Relaxed structures from a DFT study of N2H4 adsorbed on Si(111), with one H on each top Si atom

They can include metastable forms and reference structures, such as a clean host or a free molecule. Learned potentials proposed many of the starting structures, and made any amorphous part.

A slab (H22N2Si54), relaxed in r2SCAN+rVV10 with the first 27 atoms held:
78
Lattice="11.531 0 0 -5.7655 9.9862 0 0 0 27" pbc="T T F"
H 1.922 1.11 5
H 5.766 1.11 5
H 9.609 1.11 5
H 0 4.438 5
H 3.844 4.438 5
H 7.687 4.438 5
H -1.922 7.767 5
H 1.922 7.767 5
H 5.766 7.767 5
Si 1.922 1.11 6.496
Si 5.766 1.11 6.496
Si 9.609 1.11 6.496
Si 0 4.438 6.496
Si 3.844 4.438 6.496
Si 7.687 4.438 6.496
Si -1.922 7.767 6.496
Si 1.922 7.767 6.496
Si 5.766 7.767 6.496
Si 0 0 7.28
Si 3.844 0 7.28
Si 7.687 0 7.28
Si -1.922 3.329 7.28
Si 1.922 3.329 7.28
Si 5.766 3.329 7.28
Si -3.844 6.657 7.28
Si 0 6.657 7.28
Si 3.844 6.657 7.28
Si 3.843 0.001 9.616
Si 7.692 0 9.63
Si 11.528 0 9.63
Si -1.921 3.329 9.629
Si 1.921 3.334 9.631
Si 5.767 3.333 9.63
Si 0.005 6.654 9.63
Si 3.845 6.657 9.636
Si 7.684 6.654 9.63
Si 0.001 2.22 10.417
Si 3.845 2.216 10.397
Si 7.688 2.22 10.416
Si -1.921 5.548 10.415
Si 1.926 5.549 10.438
Si 5.764 5.549 10.437
Si -3.841 8.877 10.397
Si -0.003 8.878 10.393
Si 3.845 8.874 10.432
Si 3.845 2.221 12.737
Si -3.841 8.879 12.739
Si -0.003 8.88 12.733
Si 0.004 2.219 12.769
Si 7.686 2.219 12.768
Si -1.92 5.549 12.766
Si 1.932 5.547 12.802
Si 5.76 5.546 12.799
Si 3.845 8.875 12.792
Si 1.933 1.107 13.513
Si 5.759 1.106 13.51
Si 9.611 1.114 13.532
Si -0.001 4.438 13.534
Si 7.692 4.437 13.534
Si -1.92 7.774 13.509
Si 1.904 7.78 13.531
Si 5.785 7.776 13.535
Si 3.848 4.414 13.557
H 1.943 1.099 15.009
H 5.749 1.095 15.007
H 9.611 1.122 15.03
H 3.843 4.279 15.039
H -0.016 4.432 15.032
H 7.706 4.431 15.031
H -1.916 7.787 15.006
H 5.897 7.85 15.023
H 1.78 7.857 15.018
N 3.846 6.675 16.134
H 1.996 5.975 16.28
H 3.829 7.678 16.301
H 4.741 6.324 16.452
N 2.826 5.985 16.862
H 2.587 6.472 17.72

A slab (H22N2Si54), relaxed in r2SCAN+rVV10 with the first 27 atoms held:
78
Lattice="11.531 0 0 -5.7655 9.9862 0 0 0 27" pbc="T T F"
H 1.922 1.11 5
H 5.766 1.11 5
H 9.609 1.11 5
H 0 4.438 5
H 3.844 4.438 5
H 7.687 4.438 5
H -1.922 7.767 5
H 1.922 7.767 5
H 5.766 7.767 5
Si 1.922 1.11 6.496
Si 5.766 1.11 6.496
Si 9.609 1.11 6.496
Si 0 4.438 6.496
Si 3.844 4.438 6.496
Si 7.687 4.438 6.496
Si -1.922 7.767 6.496
Si 1.922 7.767 6.496
Si 5.766 7.767 6.496
Si 0 0 7.28
Si 3.844 0 7.28
Si 7.687 0 7.28
Si -1.922 3.329 7.28
Si 1.922 3.329 7.28
Si 5.766 3.329 7.28
Si -3.844 6.657 7.28
Si 0 6.657 7.28
Si 3.844 6.657 7.28
Si -0.002 0.003 9.63
Si 3.846 0.005 9.63
Si 7.688 0 9.629
Si -1.92 3.325 9.63
Si 1.923 3.329 9.636
Si 5.762 3.325 9.631
Si -3.843 6.656 9.616
Si 0.006 6.656 9.63
Si 3.84 6.656 9.63
Si 0.003 2.22 10.432
Si 3.842 2.221 10.438
Si 7.687 2.218 10.417
Si -1.923 5.549 10.398
Si 1.923 5.545 10.436
Si 5.769 5.549 10.397
Si -3.842 8.872 10.393
Si 0.001 8.876 10.415
Si 3.844 8.876 10.416
Si -1.924 5.547 12.74
Si 5.766 5.546 12.737
Si -3.843 8.87 12.733
Si 0.003 2.22 12.793
Si 3.841 2.226 12.802
Si 7.688 2.221 12.77
Si 1.928 5.542 12.798
Si 0 8.875 12.766
Si 3.846 8.874 12.768
Si 1.922 1.084 13.531
Si 5.769 1.106 13.534
Si 9.607 1.106 13.532
Si -0.015 4.448 13.535
Si 7.687 4.446 13.513
Si -1.927 7.763 13.509
Si 1.923 7.769 13.534
Si 5.774 7.76 13.51
Si 3.866 4.451 13.556
H 1.919 0.938 15.017
H 5.781 1.095 15.031
H 9.6 1.101 15.03
H -0.133 4.507 15.023
H 3.987 4.516 15.038
H 7.688 4.459 15.009
H -1.94 7.76 15.007
H 1.922 7.784 15.031
H 5.788 7.757 15.006
N 1.918 3.316 16.131
H 3.448 2.061 16.275
H 1.058 2.8 16.299
H 1.774 4.266 16.451
N 3.026 2.776 16.857
H 2.725 2.326 17.716

A slab (H22N2Si54), relaxed in r2SCAN+rVV10 with the first 27 atoms held:
78
Lattice="11.531 0 0 -5.7655 9.9862 0 0 0 27" pbc="T T F"
H 1.922 1.11 5
H 5.766 1.11 5
H 9.609 1.11 5
H 0 4.438 5
H 3.844 4.438 5
H 7.687 4.438 5
H -1.922 7.767 5
H 1.922 7.767 5
H 5.766 7.767 5
Si 1.922 1.11 6.496
Si 5.766 1.11 6.496
Si 9.609 1.11 6.496
Si 0 4.438 6.496
Si 3.844 4.438 6.496
Si 7.687 4.438 6.496
Si -1.922 7.767 6.496
Si 1.922 7.767 6.496
Si 5.766 7.767 6.496
Si 0 0 7.28
Si 3.844 0 7.28
Si 7.687 0 7.28
Si -1.922 3.329 7.28
Si 1.922 3.329 7.28
Si 5.766 3.329 7.28
Si -3.844 6.657 7.28
Si 0 6.657 7.28
Si 3.844 6.657 7.28
Si -1.922 3.329 9.629
Si 1.92 3.332 9.63
Si 5.768 3.334 9.63
Si 0.002 6.654 9.63
Si 3.844 6.658 9.636
Si 7.684 6.654 9.631
Si -1.921 9.985 9.616
Si 1.927 9.985 9.63
Si 5.762 9.985 9.63
Si 0 2.219 10.416
Si 3.845 2.215 10.393
Si 7.688 2.219 10.415
Si -1.922 5.547 10.417
Si 1.925 5.549 10.432
Si 5.763 5.55 10.439
Si -3.84 8.878 10.396
Si -0.001 8.878 10.397
Si 3.845 8.874 10.436
Si 3.844 2.215 12.733
Si -3.843 8.876 12.736
Si -0.002 8.877 12.739
Si 0.003 2.217 12.768
Si 7.687 2.218 12.766
Si 1.924 5.549 12.793
Si -1.922 5.55 12.77
Si 5.763 5.556 12.803
Si 3.85 8.871 12.797
Si 1.931 1.103 13.509
Si 5.76 1.106 13.509
Si 9.61 1.112 13.533
Si -0.002 4.435 13.532
Si 3.843 4.414 13.532
Si 7.691 4.435 13.534
Si -1.923 7.776 13.513
Si 1.907 7.777 13.534
Si 5.787 7.781 13.556
H 1.944 1.1 15.006
H 5.748 1.103 15.006
H 9.609 1.126 15.03
H 3.839 4.267 15.019
H -0.009 4.43 15.03
H 7.704 4.424 15.032
H -1.922 7.789 15.009
H 1.788 7.837 15.022
H 5.91 7.847 15.038
N 3.841 6.653 16.125
H 5.359 5.386 16.282
H 2.977 6.149 16.307
H 3.709 7.61 16.43
N 4.949 6.115 16.854
H 4.648 5.683 17.722

A slab (H22N2Si54), relaxed in r2SCAN+rVV10 with the first 27 atoms held:
78
Lattice="11.531 0 0 -5.7655 9.9862 0 0 0 27" pbc="T T F"
H 1.922 1.11 5
H 5.766 1.11 5
H 9.609 1.11 5
H 0 4.438 5
H 3.844 4.438 5
H 7.687 4.438 5
H -1.922 7.767 5
H 1.922 7.767 5
H 5.766 7.767 5
Si 1.922 1.11 6.496
Si 5.766 1.11 6.496
Si 9.609 1.11 6.496
Si 0 4.438 6.496
Si 3.844 4.438 6.496
Si 7.687 4.438 6.496
Si -1.922 7.767 6.496
Si 1.922 7.767 6.496
Si 5.766 7.767 6.496
Si 0 0 7.28
Si 3.844 0 7.28
Si 7.687 0 7.28
Si -1.922 3.329 7.28
Si 1.922 3.329 7.28
Si 5.766 3.329 7.28
Si -3.844 6.657 7.28
Si 0 6.657 7.28
Si 3.844 6.657 7.28
Si 7.687 0 9.628
Si -1.922 3.329 9.628
Si 1.922 3.338 9.633
Si 5.766 3.328 9.627
Si -3.842 6.658 9.627
Si 0.008 6.653 9.633
Si 3.836 6.654 9.633
Si -5.764 9.985 9.626
Si -1.922 9.984 9.627
Si 0.002 2.218 10.407
Si 3.843 2.218 10.406
Si 7.688 2.218 10.415
Si -1.92 5.549 10.41
Si 5.766 5.549 10.407
Si -3.843 8.876 10.417
Si 0 8.875 10.411
Si 3.846 8.876 10.408
Si 1.923 5.548 10.46
Si -0.002 2.218 12.755
Si 3.846 2.215 12.754
Si 7.688 2.218 12.767
Si -1.922 5.547 12.759
Si 5.769 5.546 12.754
Si 1.921 5.553 12.836
Si -3.842 8.875 12.771
Si 0.003 8.876 12.759
Si 3.84 8.877 12.755
Si 1.922 1.113 13.521
Si 5.765 1.107 13.522
Si 9.613 1.106 13.523
Si -0.015 4.427 13.54
Si 3.861 4.426 13.529
Si 7.688 4.439 13.522
Si -1.917 7.765 13.525
Si 5.76 7.765 13.519
Si 1.923 7.788 13.551
H 1.923 1.123 15.018
H 5.758 1.107 15.019
H 9.619 1.105 15.019
H -0.1 4.37 15.03
H 3.954 4.376 15.02
H 7.685 4.445 15.018
H -1.912 7.761 15.022
H 5.752 7.756 15.018
H 1.931 7.882 15.038
H 3.721 6.388 16.312
N 1.933 5.534 16.415
H 2.054 4.53 16.521
H 1.075 5.793 16.886
N 2.999 6.276 17.015
H 3.413 5.774 17.794
